Relaxed structures from a DFT study of C at the Σ11 (332)[1-10] symmetric tilt grain boundary in bcc Mo

They can include metastable forms and reference structures, such as a clean host or a free molecule. Learned potentials proposed many of the starting structures, and made any amorphous part.

A periodic cell (CMo152), relaxed in r2SCAN with the first 24 atoms held:
153
Lattice="8.9117 5.225 0 -8.9117 5.225 0 0 0 25.9668" pbc="T T T"
Mo 0 1.098 0.653
Mo -4.456 6.323 0.653
Mo 0 6.323 0.653
Mo 4.456 6.323 0.653
Mo -6.684 4.911 0.96
Mo -2.228 4.911 0.96
Mo 2.228 4.911 0.96
Mo 6.684 4.911 0.96
Mo -4.456 3.46 1.868
Mo 0 3.46 1.868
Mo 4.456 3.46 1.868
Mo 0 8.685 1.868
Mo 0 0.848 24.099
Mo -4.456 6.073 24.099
Mo 0 6.073 24.099
Mo 4.456 6.073 24.099
Mo -2.228 2.299 25.007
Mo 2.228 2.299 25.007
Mo -2.228 7.524 25.007
Mo 2.228 7.524 25.007
Mo -4.456 3.711 25.314
Mo 0 3.711 25.314
Mo 4.456 3.711 25.314
Mo 0 8.936 25.314
Mo -2.228 2.029 2.449
Mo 2.227 2.029 2.448
Mo -2.229 7.254 2.449
Mo 2.227 7.254 2.449
Mo 0.001 0.585 3.143
Mo -4.455 5.81 3.143
Mo 0.001 5.81 3.143
Mo 4.457 5.811 3.143
Mo -6.682 4.401 3.778
Mo -2.228 4.401 3.778
Mo 2.229 4.402 3.778
Mo 6.684 4.401 3.777
Mo -4.455 2.969 4.486
Mo 0.001 2.97 4.484
Mo 4.456 2.969 4.486
Mo 0.001 8.194 4.484
Mo -2.224 1.547 5.131
Mo 2.231 1.547 5.131
Mo -2.224 6.771 5.131
Mo 2.232 6.771 5.13
Mo 0.002 0.116 5.808
Mo -4.453 5.341 5.81
Mo 0.003 5.34 5.809
Mo 4.458 5.34 5.81
Mo -6.678 3.916 6.478
Mo -2.224 3.915 6.48
Mo 2.233 3.916 6.48
Mo -2.225 9.14 6.478
Mo -4.45 7.713 7.15
Mo 0.006 7.712 7.147
Mo 4.462 7.713 7.15
Mo 0.006 2.49 7.153
Mo -6.677 6.287 7.827
Mo -2.226 6.284 7.825
Mo 2.236 6.284 7.824
Mo 6.686 6.287 7.827
Mo -4.449 4.862 8.478
Mo 0.007 4.861 8.474
Mo 4.465 4.862 8.478
Mo 0.007 10.09 8.463
Mo -2.223 3.43 9.184
Mo 2.239 3.431 9.184
Mo -2.228 8.654 9.176
Mo 2.243 8.655 9.175
Mo 0.007 2.025 9.816
Mo -4.45 7.246 9.823
Mo 0.007 7.24 9.798
Mo 4.464 7.246 9.823
Mo -6.671 5.805 10.507
Mo -2.221 5.799 10.508
Mo 2.24 5.799 10.506
Mo 6.69 5.804 10.509
Mo -4.448 4.385 11.118
Mo 0.01 4.374 11.104
Mo 4.467 4.385 11.118
Mo 0.01 9.595 11.059
Mo -2.223 2.917 11.983
Mo 2.235 2.918 11.981
Mo -2.222 8.154 11.966
Mo 2.234 8.157 11.963
Mo 0.009 1.501 12.322
Mo -4.442 6.736 12.332
Mo 0.009 6.722 12.294
Mo 4.453 6.736 12.332
Mo -0.004 9.299 13.52
Mo -4.442 4.066 13.628
Mo -0.005 4.051 13.612
Mo 4.436 4.068 13.629
Mo -6.666 5.459 13.861
Mo -2.233 5.47 13.876
Mo 2.228 5.47 13.875
Mo 6.661 5.464 13.86
Mo -0.008 6.826 14.802
Mo -0.005 1.67 14.873
Mo -4.51 6.914 14.867
Mo 4.501 6.914 14.868
Mo -2.221 3.158 15.425
Mo 2.213 3.159 15.424
Mo -2.273 8.31 15.382
Mo 2.265 8.311 15.381
Mo -0.004 9.457 15.953
Mo -4.469 4.587 16.124
Mo -0.003 4.621 16.115
Mo 4.463 4.588 16.124
C -0.003 0.763 16.805
Mo -6.743 6.001 16.753
Mo -2.25 6 16.758
Mo 2.241 6.002 16.756
Mo 6.735 5.999 16.754
Mo -4.469 7.444 17.472
Mo -0.002 7.39 17.495
Mo 4.464 7.445 17.471
Mo -0.004 2.524 17.636
Mo -2.274 3.688 18.146
Mo 2.267 3.689 18.145
Mo -2.231 8.849 18.11
Mo 2.225 8.849 18.108
Mo -4.486 5.093 18.795
Mo 4.482 5.092 18.794
Mo -0.002 5.153 18.849
Mo -0.002 10.315 18.766
Mo 2.227 1.306 19.487
Mo -2.244 6.523 19.486
Mo 2.24 6.524 19.487
Mo 6.68 6.532 19.489
Mo -4.466 2.725 20.153
Mo -0.002 2.744 20.213
Mo 4.461 2.725 20.154
Mo -0.002 7.961 20.16
Mo -6.694 4.158 20.817
Mo -2.241 4.166 20.84
Mo 2.238 4.165 20.839
Mo 6.691 4.159 20.818
Mo -0.001 0.359 21.481
Mo -4.467 5.581 21.476
Mo -0.002 5.591 21.491
Mo 4.463 5.581 21.477
Mo -2.231 1.787 22.193
Mo 2.232 1.787 22.194
Mo -2.229 7.015 22.188
Mo 2.228 7.015 22.187
Mo -4.463 3.197 22.819
Mo -0.002 3.2 22.834
Mo 4.46 3.197 22.819
Mo -0.001 8.426 22.82
Mo -6.686 4.641 23.515
Mo -2.233 4.646 23.52
Mo 2.232 4.645 23.52
Mo 6.686 4.641 23.515

A slab (CMo152), relaxed in r2SCAN with the first 24 atoms held:
153
Lattice="8.9117 5.225 0 -8.9117 5.225 0 0 0 37.54" pbc="T T F"
Mo -0.002 0.821 16.909
Mo -4.458 6.046 16.909
Mo -0.002 6.046 16.909
Mo 4.454 6.046 16.909
Mo -2.23 2.281 17.808
Mo 2.226 2.281 17.808
Mo -2.23 7.506 17.808
Mo 2.226 7.506 17.808
Mo -4.458 3.699 18.123
Mo -0.002 3.699 18.123
Mo 4.454 3.699 18.123
Mo -0.002 8.924 18.123
Mo -0.002 1.111 19.419
Mo -4.458 6.336 19.419
Mo -0.002 6.336 19.419
Mo 4.454 6.336 19.419
Mo -6.686 4.928 19.713
Mo -2.23 4.928 19.713
Mo 2.226 4.928 19.713
Mo 6.682 4.928 19.713
Mo -4.458 3.476 20.641
Mo -0.002 3.476 20.641
Mo 4.454 3.476 20.641
Mo -0.002 8.701 20.641
C 2.223 4.038 6.138
Mo 0.198 4.101 6.421
Mo 4.257 4.104 6.428
Mo -4.472 4.165 6.495
Mo 0.018 9.388 6.495
Mo -2.244 5.527 7.019
Mo 6.696 5.527 7.018
Mo 2.225 5.899 7.02
Mo -6.684 5.545 7.066
Mo -0.041 1.764 7.623
Mo -4.418 6.99 7.623
Mo -0.047 7.028 7.628
Mo 4.502 7.029 7.63
Mo 2.227 3.139 8.134
Mo -2.202 3.182 8.163
Mo -2.25 8.409 8.162
Mo 2.229 8.448 8.225
Mo -4.442 4.601 8.927
Mo 0.027 4.615 8.882
Mo 4.431 4.613 8.883
Mo -0.012 9.825 8.925
Mo -6.683 6.008 9.58
Mo -2.228 6.001 9.564
Mo 2.228 6.026 9.599
Mo 6.685 6.001 9.564
Mo 0.003 2.243 10.253
Mo -4.457 7.466 10.252
Mo -0.009 7.459 10.257
Mo 4.464 7.458 10.256
Mo -2.215 3.653 10.926
Mo 2.227 3.655 10.935
Mo -2.242 8.877 10.925
Mo 2.226 8.879 10.948
Mo -4.456 5.082 11.631
Mo 0 5.077 11.623
Mo 4.455 5.078 11.623
Mo -0.002 10.307 11.63
Mo -6.685 6.516 12.288
Mo -2.231 6.511 12.286
Mo 2.226 6.516 12.294
Mo 6.682 6.51 12.285
Mo -4.451 2.715 12.959
Mo -0.002 2.716 12.956
Mo 4.454 2.715 12.955
Mo -0.009 7.939 12.958
Mo -6.686 4.138 13.642
Mo -2.228 4.137 13.637
Mo 2.226 4.138 13.635
Mo 6.68 4.137 13.637
Mo -0.004 0.334 14.277
Mo -4.458 5.558 14.277
Mo -0.002 5.557 14.276
Mo 4.452 5.557 14.276
Mo -2.23 1.764 14.981
Mo 2.226 1.766 14.978
Mo -2.23 6.989 14.982
Mo 2.226 6.989 14.979
Mo -4.457 3.172 15.62
Mo -0.003 3.172 15.62
Mo 4.452 3.173 15.62
Mo -0.005 8.397 15.62
Mo -6.687 4.621 16.312
Mo -2.231 4.619 16.311
Mo 2.225 4.619 16.312
Mo 6.681 4.62 16.311
Mo -2.231 2.045 21.228
Mo 2.225 2.045 21.228
Mo -2.231 7.27 21.228
Mo 2.225 7.27 21.228
Mo -0.003 0.597 21.921
Mo -4.459 5.822 21.921
Mo -0.003 5.822 21.921
Mo 4.453 5.822 21.921
Mo -6.686 4.415 22.561
Mo -2.23 4.415 22.561
Mo 2.225 4.415 22.561
Mo 6.681 4.415 22.561
Mo -4.459 2.985 23.265
Mo -0.003 2.985 23.265
Mo 4.453 2.985 23.265
Mo -0.003 8.21 23.265
Mo -2.23 1.563 23.898
Mo 2.226 1.563 23.898
Mo -2.23 6.788 23.898
Mo 2.226 6.788 23.898
Mo -0.003 0.143 24.584
Mo -4.459 5.368 24.584
Mo -0.003 5.368 24.584
Mo 4.453 5.368 24.584
Mo -6.687 3.939 25.254
Mo -2.231 3.939 25.254
Mo 2.225 3.939 25.253
Mo 6.681 3.939 25.254
Mo -0.001 2.507 25.91
Mo -4.457 7.732 25.91
Mo -0.001 7.732 25.91
Mo 4.454 7.732 25.91
Mo -6.687 6.302 26.613
Mo -2.231 6.302 26.613
Mo 2.225 6.302 26.613
Mo 6.681 6.302 26.613
Mo -4.457 4.891 27.289
Mo -0.001 4.891 27.289
Mo 4.455 4.891 27.289
Mo -0.001 10.116 27.289
Mo -2.23 3.433 27.971
Mo 2.226 3.433 27.971
Mo -2.23 8.658 27.971
Mo 2.226 8.658 27.971
Mo -0.001 2.044 28.63
Mo -4.457 7.269 28.63
Mo -0.001 7.269 28.63
Mo 4.455 7.269 28.63
Mo -6.684 5.802 29.36
Mo -2.228 5.802 29.36
Mo 2.228 5.802 29.36
Mo 6.683 5.802 29.36
Mo -4.458 4.455 29.92
Mo -0.002 4.455 29.92
Mo 4.454 4.455 29.92
Mo -0.002 9.68 29.92
Mo -2.231 2.963 30.493
Mo 2.225 2.962 30.493
Mo -2.231 8.188 30.493
Mo 2.225 8.188 30.493
Mo -0.003 1.621 31.053
Mo -4.459 6.846 31.053
Mo -0.003 6.846 31.053
Mo 4.453 6.846 31.053

A slab (CMo151), relaxed in r2SCAN with the first 24 atoms held:
152
Lattice="8.9117 5.225 0 -8.9117 5.225 0 0 0 37.54" pbc="T T F"
Mo -0.002 0.821 16.909
Mo -4.458 6.046 16.909
Mo -0.002 6.046 16.909
Mo 4.454 6.046 16.909
Mo -2.23 2.281 17.808
Mo 2.226 2.281 17.808
Mo -2.23 7.506 17.808
Mo 2.226 7.506 17.808
Mo -4.458 3.699 18.123
Mo -0.002 3.699 18.123
Mo 4.454 3.699 18.123
Mo -0.002 8.924 18.123
Mo -0.002 1.111 19.419
Mo -4.458 6.336 19.419
Mo -0.002 6.336 19.419
Mo 4.454 6.336 19.419
Mo -6.686 4.928 19.713
Mo -2.23 4.928 19.713
Mo 2.226 4.928 19.713
Mo 6.682 4.928 19.713
Mo -4.458 3.476 20.641
Mo -0.002 3.476 20.641
Mo 4.454 3.476 20.641
Mo -0.002 8.701 20.641
Mo -4.458 4.198 6.486
Mo -0.002 4.198 6.487
Mo 4.454 4.198 6.486
Mo -0.002 9.423 6.487
Mo -6.687 5.54 7.046
Mo -2.231 5.54 7.046
Mo 2.225 5.54 7.046
Mo 6.681 5.54 7.046
Mo -0.002 1.806 7.62
Mo -4.458 7.031 7.62
Mo -0.002 7.031 7.62
Mo 4.454 7.032 7.62
Mo -2.228 3.154 8.18
Mo 2.228 3.154 8.18
Mo -2.228 8.379 8.18
Mo 2.228 8.379 8.18
Mo -4.457 4.621 8.909
Mo -0.001 4.621 8.909
Mo 4.455 4.621 8.909
Mo -0.001 9.846 8.91
Mo -6.685 6.009 9.569
Mo -2.229 6.01 9.569
Mo 2.227 6.01 9.569
Mo 6.682 6.01 9.569
Mo 0 2.243 10.251
Mo -4.456 7.468 10.251
Mo 0 7.468 10.251
Mo 4.456 7.468 10.251
Mo -2.231 3.654 10.927
Mo 2.225 3.654 10.927
Mo -2.231 8.879 10.927
Mo 2.225 8.879 10.927
Mo -4.457 5.083 11.63
Mo -0.001 5.083 11.63
Mo 4.455 5.083 11.63
Mo -0.001 10.308 11.63
Mo -6.686 6.515 12.287
Mo -2.23 6.515 12.287
Mo 2.225 6.515 12.287
Mo 6.681 6.515 12.287
Mo -4.459 2.719 12.956
Mo -0.003 2.719 12.955
Mo 4.453 2.719 12.955
Mo -0.003 7.944 12.955
Mo -6.686 4.138 13.64
Mo -2.23 4.138 13.64
Mo 2.226 4.138 13.64
Mo 6.682 4.138 13.64
Mo -0.003 0.335 14.276
Mo -4.459 5.56 14.276
Mo -0.003 5.56 14.276
Mo 4.453 5.56 14.276
Mo -2.23 1.766 14.979
Mo 2.226 1.766 14.979
Mo -2.23 6.99 14.979
Mo 2.226 6.99 14.979
Mo -4.459 3.173 15.62
Mo -0.003 3.173 15.619
Mo 4.453 3.173 15.62
Mo -0.003 8.398 15.619
Mo -6.687 4.621 16.311
Mo -2.231 4.621 16.311
Mo 2.225 4.621 16.31
Mo 6.681 4.621 16.31
Mo -2.23 2.046 21.228
Mo 2.225 2.046 21.227
Mo -2.231 7.271 21.227
Mo 2.224 7.271 21.23
Mo -0.001 0.601 21.922
Mo -4.459 5.825 21.92
Mo -0.004 5.825 21.922
Mo 4.452 5.826 21.921
Mo -6.687 4.418 22.559
Mo -2.229 4.419 22.559
Mo 2.226 4.415 22.56
Mo 6.682 4.417 22.561
Mo -4.457 2.989 23.263
Mo -0.001 2.986 23.263
Mo 4.454 2.991 23.26
Mo -0.006 8.212 23.263
Mo -2.228 1.568 23.897
Mo 2.235 1.568 23.904
Mo -2.238 6.792 23.904
Mo 2.225 6.793 23.898
Mo -0.001 0.146 24.588
Mo -4.459 5.375 24.585
Mo -0.003 5.372 24.588
Mo 4.454 5.366 24.58
Mo -6.691 3.938 25.249
Mo -2.225 3.939 25.248
Mo 2.226 3.943 25.25
Mo 6.682 3.943 25.253
Mo 0.009 2.511 25.912
Mo -4.455 7.737 25.94
Mo -0.013 7.737 25.911
Mo 4.456 7.743 25.912
Mo -6.674 6.315 26.612
Mo -2.241 6.313 26.612
Mo 2.225 6.31 26.615
Mo 6.684 6.309 26.614
Mo -4.456 4.876 27.262
Mo 0.008 4.891 27.291
Mo 4.455 4.899 27.274
Mo -0.006 10.116 27.293
Mo -2.198 3.438 27.957
Mo 2.244 3.446 27.984
Mo -2.245 8.671 27.986
Mo 2.198 8.662 27.953
Mo 0.03 2.049 28.646
Mo -0.031 7.273 28.645
Mo 4.458 7.341 28.627
Mo -4.458 7.216 28.741
Mo -6.674 5.796 29.287
Mo -2.238 5.795 29.287
Mo 2.188 5.825 29.337
Mo 6.724 5.826 29.338
Mo -4.458 4.431 29.83
Mo 0.022 4.463 29.936
Mo 4.456 4.707 29.891
Mo -0.025 9.689 29.936
Mo 2.379 2.93 30.472
Mo -2.194 2.964 30.474
Mo -2.382 8.154 30.47
Mo 2.193 8.187 30.47
C 4.453 2.807 30.73
Mo 0.01 1.614 31.062
Mo -0.012 6.84 31.06
Mo 4.456 6.956 31.102

A slab (CMo152), relaxed in r2SCAN with the first 24 atoms held:
153
Lattice="8.9117 5.225 0 -8.9117 5.225 0 0 0 37.54" pbc="T T F"
Mo -0.002 0.821 16.909
Mo -4.458 6.046 16.909
Mo -0.002 6.046 16.909
Mo 4.454 6.046 16.909
Mo -2.23 2.281 17.808
Mo 2.226 2.281 17.808
Mo -2.23 7.506 17.808
Mo 2.226 7.506 17.808
Mo -4.458 3.699 18.123
Mo -0.002 3.699 18.123
Mo 4.454 3.699 18.123
Mo -0.002 8.924 18.123
Mo -0.002 1.111 19.419
Mo -4.458 6.336 19.419
Mo -0.002 6.336 19.419
Mo 4.454 6.336 19.419
Mo -6.686 4.928 19.713
Mo -2.23 4.928 19.713
Mo 2.226 4.928 19.713
Mo 6.682 4.928 19.713
Mo -4.458 3.476 20.641
Mo -0.002 3.476 20.641
Mo 4.454 3.476 20.641
Mo -0.002 8.701 20.641
C 3.02 2.363 6.417
Mo 4.213 4.048 6.434
Mo -4.457 4.152 6.498
Mo -0.007 4.214 6.488
Mo 0.041 9.465 6.472
Mo -2.179 5.514 7.036
Mo 6.678 5.543 7.019
Mo 2.196 5.598 7.041
Mo -6.626 5.691 6.969
Mo -0.047 1.814 7.622
Mo -0.011 7.048 7.61
Mo 4.457 6.997 7.603
Mo -4.322 6.91 7.673
Mo -2.238 3.155 8.181
Mo 2.188 3.183 8.219
Mo -2.219 8.421 8.151
Mo 2.226 8.369 8.162
Mo -4.47 4.585 8.921
Mo -0.008 4.63 8.929
Mo 4.433 4.583 8.891
Mo 0.033 9.858 8.882
Mo 6.679 6.003 9.546
Mo -6.679 6.024 9.568
Mo -2.209 6.003 9.588
Mo 2.218 6.029 9.581
Mo -0.002 7.48 10.246
Mo -0.012 2.242 10.256
Mo -4.455 7.469 10.27
Mo 4.453 7.45 10.252
Mo -2.233 3.65 10.934
Mo 2.222 3.656 10.948
Mo -2.226 8.885 10.912
Mo 2.221 8.885 10.93
Mo -4.458 5.081 11.631
Mo 0.003 5.084 11.634
Mo 4.452 5.086 11.614
Mo 0.001 10.313 11.622
Mo -6.689 6.519 12.288
Mo -2.229 6.518 12.29
Mo 2.223 6.522 12.287
Mo 6.679 6.514 12.284
Mo -4.459 2.716 12.953
Mo -0.006 2.718 12.961
Mo 4.46 2.717 12.959
Mo -0.006 7.947 12.954
Mo -6.688 4.139 13.641
Mo -2.23 4.14 13.64
Mo 2.228 4.14 13.639
Mo 6.681 4.142 13.634
Mo -0.004 0.336 14.274
Mo -4.461 5.56 14.274
Mo -0.002 5.561 14.277
Mo 4.451 5.559 14.275
Mo -2.232 1.764 14.98
Mo 2.226 1.766 14.979
Mo -2.229 6.991 14.981
Mo 2.225 6.992 14.98
Mo -4.459 3.173 15.62
Mo -0.004 3.174 15.62
Mo 4.453 3.174 15.618
Mo -0.005 8.399 15.618
Mo -6.688 4.622 16.311
Mo -2.231 4.62 16.31
Mo 2.225 4.62 16.312
Mo 6.681 4.622 16.31
Mo -2.231 2.045 21.227
Mo 2.225 2.046 21.228
Mo -2.231 7.271 21.228
Mo 2.225 7.27 21.228
Mo -0.003 0.598 21.921
Mo -4.459 5.823 21.921
Mo -0.004 5.823 21.921
Mo 4.452 5.823 21.921
Mo -6.686 4.415 22.56
Mo -2.23 4.416 22.561
Mo 2.225 4.416 22.56
Mo 6.681 4.416 22.561
Mo -4.459 2.985 23.265
Mo -0.003 2.985 23.265
Mo 4.453 2.986 23.265
Mo -0.003 8.21 23.265
Mo -2.23 1.564 23.898
Mo 2.225 1.564 23.898
Mo -2.23 6.789 23.898
Mo 2.226 6.789 23.898
Mo -0.003 0.144 24.584
Mo -4.459 5.369 24.583
Mo -0.003 5.369 24.584
Mo 4.453 5.369 24.584
Mo -6.687 3.94 25.253
Mo -2.231 3.94 25.254
Mo 2.225 3.94 25.253
Mo 6.681 3.94 25.254
Mo -0.001 2.508 25.91
Mo -4.457 7.733 25.91
Mo -0.001 7.733 25.91
Mo 4.454 7.733 25.91
Mo -6.687 6.303 26.613
Mo -2.231 6.304 26.612
Mo 2.225 6.303 26.612
Mo 6.681 6.303 26.612
Mo -4.457 4.893 27.289
Mo -0.001 4.893 27.289
Mo 4.455 4.893 27.289
Mo -0.001 10.118 27.289
Mo -2.23 3.435 27.971
Mo 2.226 3.435 27.971
Mo -2.23 8.66 27.971
Mo 2.226 8.66 27.971
Mo -0.001 2.046 28.63
Mo -4.457 7.271 28.63
Mo -0.001 7.271 28.63
Mo 4.455 7.271 28.63
Mo -6.684 5.804 29.359
Mo -2.228 5.804 29.359
Mo 2.227 5.804 29.359
Mo 6.683 5.804 29.359
Mo -4.458 4.457 29.92
Mo -0.002 4.457 29.92
Mo 4.454 4.457 29.92
Mo -0.002 9.682 29.92
Mo -2.231 2.965 30.493
Mo 2.225 2.965 30.494
Mo -2.231 8.19 30.493
Mo 2.225 8.19 30.493
Mo -0.003 1.624 31.053
Mo -4.459 6.849 31.053
Mo -0.003 6.849 31.054
Mo 4.453 6.849 31.053

A slab (CMo152), relaxed in r2SCAN with the first 24 atoms held:
153
Lattice="8.9117 5.225 0 -8.9117 5.225 0 0 0 37.54" pbc="T T F"
Mo -0.002 0.821 16.909
Mo -4.458 6.046 16.909
Mo -0.002 6.046 16.909
Mo 4.454 6.046 16.909
Mo -2.23 2.281 17.808
Mo 2.226 2.281 17.808
Mo -2.23 7.506 17.808
Mo 2.226 7.506 17.808
Mo -4.458 3.699 18.123
Mo -0.002 3.699 18.123
Mo 4.454 3.699 18.123
Mo -0.002 8.924 18.123
Mo -0.002 1.111 19.419
Mo -4.458 6.336 19.419
Mo -0.002 6.336 19.419
Mo 4.454 6.336 19.419
Mo -6.686 4.928 19.713
Mo -2.23 4.928 19.713
Mo 2.226 4.928 19.713
Mo 6.682 4.928 19.713
Mo -4.458 3.476 20.641
Mo -0.002 3.476 20.641
Mo 4.454 3.476 20.641
Mo -0.002 8.701 20.641
C 4.501 5.947 5.925
Mo 4.446 4.074 6.444
Mo -4.46 4.224 6.486
Mo 0.025 4.224 6.467
Mo -0.014 9.449 6.465
Mo -6.696 5.543 7.043
Mo -2.216 5.538 7.044
Mo 2.267 5.535 6.976
Mo 6.65 5.536 6.977
Mo -0.019 1.815 7.601
Mo 0.019 7.039 7.601
Mo 4.459 7.041 7.584
Mo -4.454 6.96 7.676
Mo -2.21 3.166 8.203
Mo 2.23 3.155 8.179
Mo -2.228 8.381 8.173
Mo 2.211 8.39 8.202
Mo -4.456 4.613 8.919
Mo 0.029 4.627 8.893
Mo 4.455 4.585 8.94
Mo -0.025 9.851 8.893
Mo -6.703 6.007 9.574
Mo -2.207 6.006 9.574
Mo 2.241 6.015 9.553
Mo 6.672 6.015 9.553
Mo -0.001 2.24 10.244
Mo 0.002 7.465 10.244
Mo -4.454 7.461 10.277
Mo 4.457 7.469 10.295
Mo -2.222 3.655 10.924
Mo 2.227 3.656 10.924
Mo -2.229 8.881 10.921
Mo 2.219 8.88 10.925
Mo -4.457 5.089 11.63
Mo 0.006 5.082 11.627
Mo 4.456 5.091 11.632
Mo -0.006 10.307 11.627
Mo -6.69 6.514 12.289
Mo -2.225 6.514 12.289
Mo 2.217 6.51 12.286
Mo 6.691 6.508 12.285
Mo -4.458 2.719 12.946
Mo -0.002 2.718 12.954
Mo 4.454 2.719 12.954
Mo -0.002 7.943 12.953
Mo -6.685 4.136 13.64
Mo -2.229 4.136 13.639
Mo 2.228 4.138 13.638
Mo 6.682 4.138 13.637
Mo -0.002 0.334 14.277
Mo -4.458 5.559 14.276
Mo -0.003 5.559 14.277
Mo 4.453 5.561 14.273
Mo -2.231 1.765 14.978
Mo 2.226 1.766 14.98
Mo -2.229 6.991 14.979
Mo 2.227 6.99 14.979
Mo -4.458 3.174 15.623
Mo -0.002 3.174 15.618
Mo 4.454 3.173 15.62
Mo -0.004 8.399 15.619
Mo -6.687 4.621 16.31
Mo -2.23 4.621 16.31
Mo 2.225 4.621 16.312
Mo 6.681 4.622 16.312
Mo -2.231 2.045 21.228
Mo 2.225 2.046 21.228
Mo -2.231 7.27 21.227
Mo 2.225 7.27 21.228
Mo -0.004 0.598 21.921
Mo -4.459 5.823 21.92
Mo -0.003 5.823 21.921
Mo 4.453 5.823 21.921
Mo -6.686 4.416 22.561
Mo -2.23 4.416 22.561
Mo 2.226 4.415 22.561
Mo 6.681 4.415 22.561
Mo -4.459 2.986 23.264
Mo -0.003 2.986 23.265
Mo 4.453 2.985 23.265
Mo -0.003 8.211 23.265
Mo -2.23 1.564 23.898
Mo 2.226 1.564 23.898
Mo -2.23 6.789 23.898
Mo 2.226 6.789 23.898
Mo -0.003 0.144 24.584
Mo -4.459 5.369 24.583
Mo -0.003 5.369 24.584
Mo 4.453 5.369 24.583
Mo -6.686 3.94 25.253
Mo -2.231 3.94 25.253
Mo 2.225 3.94 25.254
Mo 6.681 3.94 25.254
Mo -0.002 2.508 25.91
Mo -4.457 7.733 25.91
Mo -0.001 7.733 25.91
Mo 4.454 7.733 25.91
Mo -6.687 6.303 26.613
Mo -2.231 6.303 26.613
Mo 2.225 6.303 26.613
Mo 6.681 6.303 26.613
Mo -4.457 4.893 27.289
Mo -0.001 4.893 27.289
Mo 4.455 4.893 27.289
Mo -0.001 10.118 27.289
Mo -2.23 3.434 27.971
Mo 2.226 3.434 27.971
Mo -2.23 8.659 27.971
Mo 2.226 8.659 27.971
Mo -0.001 2.046 28.63
Mo -4.457 7.271 28.63
Mo -0.001 7.271 28.63
Mo 4.455 7.271 28.63
Mo -6.684 5.804 29.36
Mo -2.228 5.804 29.36
Mo 2.227 5.804 29.36
Mo 6.683 5.804 29.36
Mo -4.458 4.457 29.92
Mo -0.002 4.457 29.92
Mo 4.454 4.457 29.92
Mo -0.002 9.682 29.92
Mo -2.231 2.964 30.493
Mo 2.225 2.964 30.493
Mo -2.231 8.189 30.493
Mo 2.225 8.189 30.493
Mo -0.003 1.623 31.054
Mo -4.459 6.848 31.054
Mo -0.003 6.848 31.054
Mo 4.453 6.848 31.054
